Relaxed point defects in Ti3Mo4 (R-3m)

Each is one defect in a periodic cell, named by the atoms that it adds and removes. Nearby atoms may have rearranged, and its site needn't be the most stable one. Unless it was free, the lattice is the bulk crystal's, which may come from another functional.

One Ti vacancy (Mo28Ti20), relaxed in r2SCAN:
48
Lattice="-2.2362 -6.4553 6.3867 -6.7086 -1.2911 -6.3867 4.4724 -5.1643 -6.3867" pbc="T T T"
Ti -2.241 -6.449 -12.75
Mo -2.245 -6.457 -9.933
Ti -4.485 -7.751 -8.1
Ti -0.011 -7.756 -8.118
Ti -2.236 -3.864 -8.138
Mo -2.233 -6.453 -7.299
Ti -2.254 -9.057 -6.419
Ti -4.494 -5.167 -6.414
Ti 0.011 -5.16 -6.388
Mo -2.254 -11.602 -5.402
Mo -0.056 -7.725 -5.408
Mo -6.699 -3.905 -5.4
Mo -2.241 -3.923 -5.399
Mo 2.25 -3.847 -5.408
Ti -4.481 -10.282 -4.659
Mo -2.254 -6.462 -4.653
Ti 2.24 -6.449 -4.623
Ti -4.479 -2.602 -4.639
Mo -2.25 -9.011 -3.561
Mo 2.227 -9.032 -3.562
Mo -4.452 -5.183 -3.554
Mo -0.004 -5.172 -3.56
Mo -6.722 -9.041 -3.533
Mo -2.244 -1.301 -3.546
Mo -4.486 -7.751 -2.886
Mo -2.256 -11.628 -2.836
Mo 0 -7.74 -2.821
Mo -6.726 -3.876 -2.827
Mo -2.233 -3.868 -2.827
Mo 2.255 -3.876 -2.821
Ti -6.705 -6.462 -1.762
Ti -2.246 -6.457 -1.773
Ti -0.008 -10.323 -1.745
Ti 0 -2.581 -1.73
Mo 2.23 -9.066 -0.988
Mo -6.703 -9.038 -0.955
Mo -2.255 -9.025 -0.971
Mo -4.482 -5.18 -0.969
Mo -0.026 -5.153 -0.987
Mo -2.241 -1.292 -0.963
Ti -0.017 -7.762 -0.036
Ti -4.482 -7.746 0.017
Ti -2.236 -3.875 0.022
Mo -2.223 -6.455 0.976
Ti -2.228 -9.028 1.745
Ti -4.494 -5.157 1.739
Ti 0.028 -5.204 1.723
Mo -2.239 -6.451 3.544

One Mo vacancy (Mo27Ti21), relaxed in r2SCAN:
48
Lattice="-2.2362 -6.4553 6.3867 -6.7086 -1.2911 -6.3867 4.4724 -5.1643 -6.3867" pbc="T T T"
Mo -2.236 -6.455 -9.877
Ti -4.414 -7.721 -8.095
Ti -0.051 -7.709 -8.095
Ti -2.243 -3.936 -8.095
Ti -2.238 -9.054 -6.333
Ti -4.486 -5.155 -6.333
Ti 0.015 -5.157 -6.333
Mo -2.249 -11.622 -5.412
Mo -4.493 -7.754 -5.382
Mo 0.017 -7.761 -5.382
Mo -6.704 -3.861 -5.412
Mo -2.232 -3.851 -5.382
Mo 2.244 -3.883 -5.412
Ti -2.236 -6.455 -4.67
Ti -4.478 -10.339 -4.618
Ti 2.248 -6.454 -4.618
Ti -4.479 -2.572 -4.618
Mo -6.702 -9.041 -3.532
Mo -2.25 -9.041 -3.539
Mo 2.235 -9.03 -3.532
Mo -4.468 -5.151 -3.539
Mo 0.01 -5.174 -3.539
Mo -2.242 -1.295 -3.532
Mo -2.233 -11.619 -2.832
Mo -4.467 -7.747 -2.82
Mo -0.002 -7.741 -2.82
Mo -6.709 -3.877 -2.832
Mo -2.24 -3.878 -2.82
Mo 2.234 -3.871 -2.832
Ti -0.011 -10.335 -1.727
Ti -2.236 -6.455 -1.743
Ti -6.709 -6.443 -1.727
Ti 0.011 -2.588 -1.727
Mo -6.697 -9.055 -0.972
Mo -2.252 -9.062 -0.965
Mo 2.246 -9.019 -0.972
Mo 0.029 -5.165 -0.965
Mo -4.486 -5.139 -0.965
Mo -2.257 -1.292 -0.972
Ti -4.471 -7.754 -0.005
Ti 0.006 -7.742 -0.005
Ti -2.243 -3.87 -0.005
Mo -2.236 -6.455 0.983
Ti -2.237 -9.043 1.744
Ti -4.477 -5.161 1.744
Ti 0.005 -5.162 1.744
Mo -2.236 -6.455 3.553
Ti -2.236 -6.455 6.384
